Relaxed structures from a DFT study of Sc on Al's site paired with one Al vacancy in Al2Sc (Fd-3m)

They can include metastable forms and reference structures, such as a clean host or a free molecule. Learned potentials proposed many of the starting structures, and made any amorphous part.

A periodic cell (Al62Sc33), relaxed in r2SCAN:
95
Lattice="7.557 7.557 7.557 -7.557 7.557 7.557 -7.557 -7.557 7.557" pbc="T T T"
Al -0.952 0.928 2.815
Al -2.841 -2.833 4.722
Al 0.935 0.94 4.719
Al -4.68 2.829 4.733
Al 2.78 2.809 4.712
Sc -1.891 1.897 5.662
Al -2.831 -0.928 6.591
Al -4.707 0.946 6.611
Al -6.568 2.818 6.638
Al 0.939 2.84 6.609
Al -0.948 4.743 6.626
Sc 0.017 0.023 7.535
Sc -3.795 -3.737 7.558
Sc -7.54 -0.02 7.578
Sc -3.762 3.791 7.572
Al -6.622 -2.837 8.495
Al -4.744 -0.921 8.477
Al -2.831 0.972 8.489
Al -8.484 2.833 8.522
Al -0.942 2.856 8.508
Al -6.629 4.739 8.467
Al 0.94 4.739 8.501
Al -4.722 6.634 8.516
Al 2.839 6.598 8.477
Sc -1.818 -1.731 9.305
Sc -5.718 -5.674 9.438
Sc -9.448 -1.894 9.453
Sc -5.662 1.899 9.453
Sc 1.895 1.898 9.454
Sc -1.896 5.705 9.465
Al -4.777 -2.844 10.364
Al -6.618 -0.946 10.395
Al -8.499 0.953 10.411
Al -0.927 0.967 10.388
Al -10.396 2.841 10.395
Al -2.839 2.84 10.396
Al -4.73 4.728 10.392
Al 2.822 4.733 10.386
Al -6.619 6.61 10.381
Al 0.913 6.666 10.367
Al -1.059 8.691 10.547
Sc -7.598 -3.779 11.333
Sc -11.319 0.017 11.346
Sc -3.778 -0.024 11.296
Sc -7.561 3.778 11.342
Sc -0.005 3.787 11.333
Sc 3.79 7.547 11.321
Sc -3.794 7.56 11.375
Al -10.377 -2.819 12.293
Al -8.505 -0.929 12.298
Al -6.617 0.946 12.294
Al -4.735 2.831 12.288
Al 2.827 2.837 12.283
Al -2.842 4.723 12.279
Al -8.501 6.603 12.265
Al -0.94 6.615 12.278
Al 0.982 8.489 12.292
Sc -13.186 -1.877 13.235
Sc -5.708 -1.889 13.223
Sc -1.891 1.868 13.207
Sc -5.67 5.657 13.227
Sc 1.887 5.672 13.212
Sc -9.453 1.91 13.26
Sc -1.818 9.307 13.381
Al -2.879 -1.074 14.038
Al -0.999 12.179 14.065
Al -10.37 -0.894 14.218
Al -4.718 0.922 14.153
Al -12.279 0.961 14.189
Al -6.644 2.812 14.221
Al 0.938 2.826 14.165
Al -8.497 4.723 14.17
Al -0.944 4.71 14.158
Al -2.831 6.593 14.184
Al -4.744 8.479 14.191
Sc -7.569 0.034 15.146
Sc -3.767 3.766 15.102
Sc -3.778 11.298 15.088
Al -2.817 0.896 16.008
Al -0.952 2.816 16.04
Al -6.575 4.737 16.044
Al -4.707 6.613 16.058
Al -2.831 8.491 16.084
Al -10.422 1.046 16.158
Al -8.617 2.992 16.246
Sc -5.641 1.888 17.001
Sc -1.891 13.209 16.981
Al -2.824 2.82 17.932
Al -4.68 4.735 17.941
Al -6.568 6.64 17.931
Sc -7.299 3.782 18.894
Sc -10.061 4.013 19.125
Al -8.556 6.51 19.734
Al -6.629 8.469 19.851
Sc -7.564 7.534 22.646

A periodic cell (Al62Sc33), relaxed in r2SCAN:
95
Lattice="7.557 7.557 7.557 -7.557 7.557 7.557 -7.557 -7.557 7.557" pbc="T T T"
Sc -1.879 -1.874 1.915
Sc 1.864 1.878 1.881
Al -0.954 0.95 2.842
Al -2.835 -2.833 4.723
Al -0.952 -0.937 4.73
Sc 4.69 4.707 4.745
Al 0.892 1.016 4.798
Al 2.706 2.848 4.804
Sc -1.944 1.871 5.642
Sc -5.652 5.666 5.676
Al -2.836 -0.948 6.61
Al -4.723 0.941 6.605
Al -6.592 2.824 6.631
Al -0.863 4.642 6.555
Al -2.799 6.571 6.626
Sc -3.785 -3.786 7.541
Sc 0.006 7.539 7.547
Sc -7.532 -7.533 7.577
Sc -3.758 3.773 7.551
Al -0.861 2.789 8.422
Al 0.984 4.657 8.436
Al -6.619 -2.827 8.491
Al -4.739 -0.932 8.481
Al -2.822 0.943 8.49
Al -8.479 2.825 8.525
Al -6.61 4.734 8.512
Al -4.714 6.609 8.506
Al 2.826 6.624 8.514
Al -2.834 8.495 8.503
Al 4.723 8.503 8.503
Sc -1.882 -1.881 9.419
Sc -5.659 1.898 9.446
Sc -1.885 5.66 9.439
Al -4.764 -2.835 10.353
Al -6.632 -0.927 10.365
Al -8.506 0.945 10.393
Al -0.92 0.96 10.374
Al -10.386 2.836 10.397
Al -2.797 2.853 10.354
Al -4.715 4.73 10.394
Al 2.84 4.719 10.385
Al -6.595 6.643 10.428
Al 0.927 6.576 10.362
Al -0.938 8.477 10.372
Al -2.878 10.337 10.383
Sc -7.601 -3.754 11.264
Sc -11.324 -0.008 11.345
Sc -3.789 0.047 11.304
Sc -7.55 3.783 11.343
Sc 0.008 3.776 11.322
Sc -3.785 7.55 11.338
Sc 3.771 7.553 11.332
Sc 0.033 11.308 11.321
Al -10.387 -2.838 12.274
Al -8.499 -0.95 12.272
Al -0.922 -0.919 12.283
Al -6.613 0.955 12.273
Al -12.271 2.833 12.285
Al -4.712 2.836 12.268
Al -2.833 4.728 12.273
Al -0.95 6.611 12.275
Al 0.945 8.49 12.271
Al 2.83 10.388 12.274
Sc -5.686 -1.805 13.218
Sc -9.442 1.885 13.226
Sc -1.881 1.91 13.225
Sc -5.674 5.672 13.23
Sc 1.882 5.663 13.217
Sc -1.875 9.406 13.255
Al -2.821 -0.904 14.204
Al -12.266 0.934 14.166
Al -4.73 0.97 14.184
Al -6.612 2.838 14.165
Al 0.945 2.837 14.163
Al -8.507 4.719 14.171
Al -0.958 4.73 14.161
Al -2.869 6.641 14.152
Al -4.82 8.546 14.234
Al -0.907 12.289 14.204
Sc -3.783 3.781 15.11
Sc -7.575 7.499 15.134
Sc -0.007 7.558 15.102
Sc -3.745 11.333 15.179
Al -8.499 2.814 16.048
Al -0.955 2.841 16.05
Al -6.615 4.717 16.062
Al -4.726 6.611 16.064
Al -2.842 8.503 16.067
Sc -5.671 1.894 17.005
Sc -1.904 5.676 16.988
Sc -5.639 9.429 17.061
Al -2.839 2.839 17.945
Al -4.725 4.722 17.948
Al -6.596 6.621 17.945
Al -6.61 8.494 19.844

A periodic cell (Al62Sc33), relaxed in r2SCAN:
95
Lattice="7.557 7.557 7.557 -7.557 7.557 7.557 -7.557 -7.557 7.557" pbc="T T T"
Al -0.954 0.945 2.841
Al -2.832 2.834 2.841
Sc -0.008 3.784 3.789
Al -2.872 -2.814 4.684
Al -0.954 -0.943 4.719
Al -4.717 2.829 4.72
Al 2.804 2.807 4.726
Al 0.925 0.977 4.756
Al -2.797 4.704 4.758
Sc -1.888 1.891 5.669
Sc -5.651 5.664 5.674
Al -2.833 -0.939 6.604
Al -4.715 0.945 6.601
Al -6.59 2.814 6.62
Al -2.829 6.613 6.613
Al 4.719 6.64 6.64
Al 0.971 2.887 6.696
Al -0.863 4.775 6.691
Sc -3.787 -3.774 7.537
Sc -0.001 0.006 7.557
Sc -3.759 3.785 7.564
Sc -7.54 7.571 7.582
Al -6.615 -2.834 8.499
Al -4.734 -0.924 8.477
Al -2.799 0.982 8.48
Al -8.479 2.818 8.517
Al -6.612 4.724 8.502
Al -4.725 6.615 8.504
Al 2.748 6.56 8.474
Al 4.688 8.471 8.519
Al -0.873 2.916 8.55
Sc -5.695 -5.681 9.427
Sc -9.445 -1.895 9.444
Sc -5.66 1.897 9.444
Sc 1.887 9.441 9.445
Sc -1.949 5.687 9.466
Sc 5.655 5.664 9.452
Al 2.753 4.673 10.307
Al 0.893 6.531 10.316
Al -4.755 -2.833 10.351
Al -6.629 -0.927 10.366
Al -8.507 0.945 10.394
Al -0.921 0.971 10.382
Al -2.83 2.841 10.394
Al -4.726 4.729 10.399
Al -6.615 6.618 10.403
Al -0.938 8.476 10.364
Sc -11.323 -0.008 11.344
Sc -3.792 0.047 11.302
Sc -7.557 3.785 11.332
Sc -3.793 7.555 11.342
Sc 3.775 7.556 11.332
Sc -0.023 3.761 11.393
Al 0.964 8.465 12.242
Al -8.497 -0.94 12.286
Al -6.615 0.954 12.273
Al -4.722 2.835 12.278
Al 2.831 2.834 12.272
Al -2.839 4.724 12.283
Al -0.95 6.607 12.274
Sc -5.684 -1.845 13.191
Sc -9.457 1.898 13.21
Sc -1.898 1.892 13.237
Sc -5.677 5.666 13.227
Sc 1.879 5.663 13.203
Sc -1.858 9.401 13.235
Al -12.276 0.945 14.163
Al -4.74 0.959 14.181
Al -6.616 2.844 14.158
Al 0.94 2.832 14.169
Al -8.512 4.727 14.155
Al -0.956 4.718 14.169
Al -2.834 6.612 14.166
Al -4.737 8.488 14.184
Al -0.907 12.28 14.198
Sc -7.578 0.051 15.083
Sc -3.783 3.782 15.121
Sc 0 7.551 15.104
Sc -3.747 11.292 15.128
Al -8.497 2.823 16.032
Al -10.396 0.948 16.053
Al -0.959 2.829 16.059
Al -6.609 4.724 16.053
Al -4.714 6.604 16.06
Al -2.829 8.493 16.06
Sc -9.419 5.691 16.952
Sc -5.639 9.396 17.023
Al -10.402 2.798 17.904
Al -6.588 6.624 17.941
Al -2.842 10.387 17.941
Al -4.711 4.721 17.956
Sc -7.508 3.756 18.863
Sc -10.379 4.724 19.823
Al -8.461 6.649 19.846
Al -6.61 8.5 19.84
